Relaxed structures: P63/mmc Re(10-10) on Amm2 BaTiO3(100)

4 cells of Re(10-10) on 3 of BaTiO3(100), with [1-210] along [010]; the film is strained by +3.0% and −4.2% in the plane and +0.8% along its normal. The learned potential PET-MAD placed the film on the substrate, for up to three pairs of terminations. DFT then relaxed up to 6 Å on each side of the interface, with the rest of the substrate held and the rest of the film rigid, and the same atoms of each slab alone.

The interface (Ba15O45Re40Ti15), relaxed in r2SCAN+rVV10:
115
Lattice="-4.0028 4.0134 0 -4.0345 -8.0268 0 0 0 43.2" pbc="T T F"
O -5.98 -5.962 6.511
O -5.97 -1.949 6.511
O -1.956 -1.949 6.511
Ba -8.033 -4.016 6.558
Ba -4.019 -4.016 6.558
Ba -4.009 -0.002 6.558
O -3.964 -5.98 8.417
O -5.99 -3.945 8.417
Ti -6.053 -2.04 8.403
O -3.953 -1.967 8.417
Ti -2.04 -2.04 8.403
O -5.979 0.068 8.417
O -1.966 0.068 8.417
O -3.942 2.046 8.417
Ti -2.029 1.973 8.403
O -5.981 -5.965 10.446
O -5.971 -1.951 10.446
O -1.958 -1.951 10.446
Ba -8.031 -4.01 10.454
Ba -4.018 -4.01 10.454
Ba -4.007 0.003 10.454
O -3.948 -5.971 12.416
O -5.982 -3.932 12.416
Ti -6.067 -2.048 12.416
O -3.937 -1.958 12.416
Ti -2.053 -2.048 12.416
O -5.971 0.081 12.416
O -1.958 0.081 12.416
Ti -2.043 1.965 12.416
O -3.927 2.055 12.416
O -5.981 -5.965 14.402
Ba -8.032 -4.008 14.402
Ba -4.019 -4.008 14.402
O -5.97 -1.952 14.402
O -1.957 -1.952 14.402
Ba -4.008 0.005 14.402
O -3.948 -5.971 16.387
O -5.982 -3.932 16.387
Ti -6.067 -2.048 16.387
O -3.937 -1.958 16.387
Ti -2.053 -2.048 16.387
O -5.971 0.081 16.387
O -1.958 0.081 16.387
Ti -2.043 1.965 16.387
O -3.927 2.055 16.387
O -5.981 -5.965 18.373
Ba -8.032 -4.008 18.373
Ba -4.019 -4.008 18.373
O -5.97 -1.952 18.373
O -1.957 -1.952 18.373
Ba -4.008 0.005 18.373
O -3.953 -5.971 20.35
O -5.982 -3.937 20.349
Ti -6.078 -2.061 20.341
Ti -2.049 -2.045 20.341
O -3.928 -1.952 20.381
O -5.966 0.091 20.381
O -1.943 0.102 20.359
Ti -2.037 1.97 20.366
O -3.907 2.07 20.359
Ba -4.061 -4.051 22.323
O -6.053 -2.036 22.307
O -1.881 -1.877 22.301
Ba -3.932 0.08 22.313
O -5.994 -5.978 22.433
Ba -8.011 -3.985 22.454
O -3.976 -1.971 24.112
O -5.981 0.042 24.112
Ti -2.095 -2.089 24.192
Ti -5.873 -1.853 24.21
Ti -6.012 -5.985 24.523
O -3.949 -5.914 24.467
O -5.934 -3.936 24.468
O -2.034 -0.001 24.469
O -4.008 1.983 24.468
Re -3.579 -5.535 26.428
Re -5.544 -3.542 26.423
Re -2.433 -0.395 26.422
Re -4.408 1.587 26.429
Re -2.996 -2.993 27.225
Re -4.971 -0.962 27.224
Re -5.994 -5.995 27.333
Re -7.998 -3.988 27.321
Re -6.483 -2.447 28.804
Re -1.499 -1.494 28.805
Re -3.498 0.519 28.85
Re -4.481 -4.457 28.855
Re -4.996 -6.996 29.628
Re -7.015 -4.973 29.63
Re -3.989 -1.97 29.587
Re -5.99 0.035 29.591
Re -3.498 -5.48 31.231
Re -5.498 -3.478 31.232
Re -2.482 -0.463 31.232
Re -4.482 1.539 31.231
Re -6.006 -5.984 32.002
Re -8.007 -3.977 32.002
Re -2.988 -2.974 32.002
Re -4.989 -0.967 32.002
Re -4.498 -4.48 33.625
Re -6.5 -2.473 33.625
Re -1.48 -1.47 33.625
Re -3.482 0.537 33.625
Re -5.006 -6.987 34.44
Re -7.007 -4.98 34.44
Re -3.989 -1.97 34.44
Re -5.991 0.037 34.44
Re -3.5 -5.479 36.037
Re -5.501 -3.472 36.037
Re -2.483 -0.462 36.037
Re -4.485 1.545 36.037
Re -6.007 -5.982 36.687
Re -8.008 -3.976 36.687
Re -2.989 -2.972 36.687
Re -4.99 -0.966 36.687

The strained slab of P63/mmc Re(10-10) alone (Re40), relaxed in r2SCAN+rVV10:
40
Lattice="-4.0028 4.0134 0 -4.0345 -8.0268 0 0 0 24" pbc="T T F"
Re -3.488 -5.482 6.958
Re -5.49 -3.475 6.958
Re -2.472 -0.465 6.958
Re -4.473 1.542 6.958
Re -5.999 -5.982 7.599
Re -8.001 -3.975 7.599
Re -2.981 -2.972 7.599
Re -4.983 -0.965 7.599
Re -4.489 -4.478 9.233
Re -6.491 -2.471 9.233
Re -1.471 -1.468 9.233
Re -3.473 0.539 9.233
Re -4.998 -6.986 9.979
Re -6.999 -4.979 9.979
Re -3.981 -1.969 9.979
Re -5.983 0.037 9.979
Re -3.489 -5.481 11.624
Re -5.49 -3.475 11.624
Re -2.473 -0.464 11.624
Re -4.474 1.542 11.624
Re -5.998 -5.983 12.383
Re -7.999 -3.976 12.383
Re -2.98 -2.973 12.383
Re -4.981 -0.966 12.383
Re -4.491 -4.479 14.006
Re -6.492 -2.472 14.006
Re -1.473 -1.469 14.006
Re -3.474 0.538 14.006
Re -4.998 -6.986 14.821
Re -7 -4.979 14.821
Re -3.981 -1.969 14.821
Re -5.983 0.038 14.821
Re -3.492 -5.478 16.418
Re -5.494 -3.471 16.418
Re -2.475 -0.461 16.418
Re -4.477 1.546 16.418
Re -5.999 -5.981 17.068
Re -8 -3.974 17.068
Re -2.981 -2.971 17.068
Re -4.982 -0.964 17.068

The interface (Ba15O45Re40Ti15), relaxed in r2SCAN+rVV10:
115
Lattice="-4.0028 4.0134 0 -4.0345 -8.0268 0 0 0 44.8" pbc="T T F"
O -3.878 -5.929 6.845
O -5.936 -3.867 6.846
O -3.867 -1.916 6.845
O -5.926 0.146 6.846
O -1.912 0.146 6.846
O -3.857 2.098 6.845
Ti -6.081 -2.063 6.966
Ti -2.068 -2.063 6.966
Ti -2.057 1.95 6.966
O -5.973 -5.959 8.845
Ba -8.029 -4.007 8.763
Ba -4.016 -4.007 8.763
O -5.963 -1.945 8.845
O -1.949 -1.945 8.845
Ba -4.005 0.006 8.763
O -3.927 -5.962 10.831
O -5.971 -3.913 10.832
Ti -6.086 -2.066 10.847
Ti -2.073 -2.066 10.847
O -3.916 -1.949 10.831
O -5.96 0.1 10.832
O -1.947 0.1 10.832
Ti -2.062 1.947 10.847
O -3.906 2.065 10.831
O -5.981 -5.965 12.812
Ba -8.032 -4.008 12.812
Ba -4.019 -4.008 12.812
O -5.97 -1.952 12.812
O -1.957 -1.952 12.812
Ba -4.008 0.005 12.812
O -3.948 -5.971 14.798
O -5.982 -3.932 14.798
Ti -6.067 -2.048 14.798
O -3.937 -1.958 14.798
Ti -2.053 -2.048 14.798
O -5.971 0.081 14.798
O -1.958 0.081 14.798
Ti -2.043 1.965 14.798
O -3.927 2.055 14.798
O -5.981 -5.965 16.784
Ba -8.032 -4.008 16.784
Ba -4.019 -4.008 16.784
O -5.97 -1.952 16.784
O -1.957 -1.952 16.784
Ba -4.008 0.005 16.784
O -3.948 -5.971 18.769
O -5.982 -3.932 18.769
Ti -6.067 -2.048 18.769
O -3.937 -1.958 18.769
Ti -2.053 -2.048 18.769
O -5.971 0.081 18.769
O -1.958 0.081 18.769
Ti -2.043 1.965 18.769
O -3.927 2.055 18.769
O -6.004 -1.983 20.727
O -1.928 -1.921 20.722
O -5.985 -5.969 20.773
Ba -8.022 -3.998 20.765
Ba -3.974 -3.966 20.766
Ba -4.038 -0.026 20.766
Ti -6.021 -6.01 22.59
O -3.966 -1.966 22.737
O -5.979 0.059 22.737
Ti -2.044 -2.047 22.841
O -4.035 -5.971 22.866
O -5.988 -4.009 22.866
Ti -6.014 -2.009 22.862
O -1.95 0.143 22.856
O -3.871 2.07 22.855
O -1.98 -1.971 24.63
O -5.946 -1.922 24.639
Ba -8.031 -4.006 24.784
Ba -3.997 -3.993 24.838
Ba -3.978 0.033 24.808
O -5.998 -5.978 25.626
Re -5.998 -5.978 27.475
Re -2.958 -2.948 27.889
Re -5 -0.978 27.888
Re -7.998 -3.97 28.03
Re -3.505 -5.473 28.514
Re -5.487 -3.474 28.503
Re -2.471 -0.453 28.503
Re -4.453 1.545 28.513
Re -5.981 0.043 30.145
Re -5.021 -6.955 30.191
Re -6.972 -4.999 30.19
Re -3.979 -1.964 30.157
Re -4.481 -4.47 30.897
Re -6.485 -2.465 30.905
Re -1.473 -1.463 30.905
Re -3.478 0.542 30.897
Re -7.999 -3.97 32.537
Re -5.997 -5.977 32.556
Re -2.978 -2.964 32.552
Re -4.981 -0.963 32.552
Re -3.487 -5.475 33.301
Re -5.488 -3.469 33.301
Re -2.47 -0.458 33.301
Re -4.471 1.548 33.301
Re -4.997 -6.982 34.924
Re -6.998 -4.975 34.924
Re -3.981 -1.965 34.924
Re -5.982 0.042 34.924
Re -4.488 -4.471 35.739
Re -6.489 -2.465 35.739
Re -1.47 -1.462 35.739
Re -3.471 0.545 35.739
Re -6 -5.974 37.335
Re -8.002 -3.967 37.335
Re -2.982 -2.964 37.335
Re -4.984 -0.957 37.335
Re -3.488 -5.474 37.985
Re -5.489 -3.467 37.985
Re -2.471 -0.457 37.985
Re -4.472 1.55 37.985
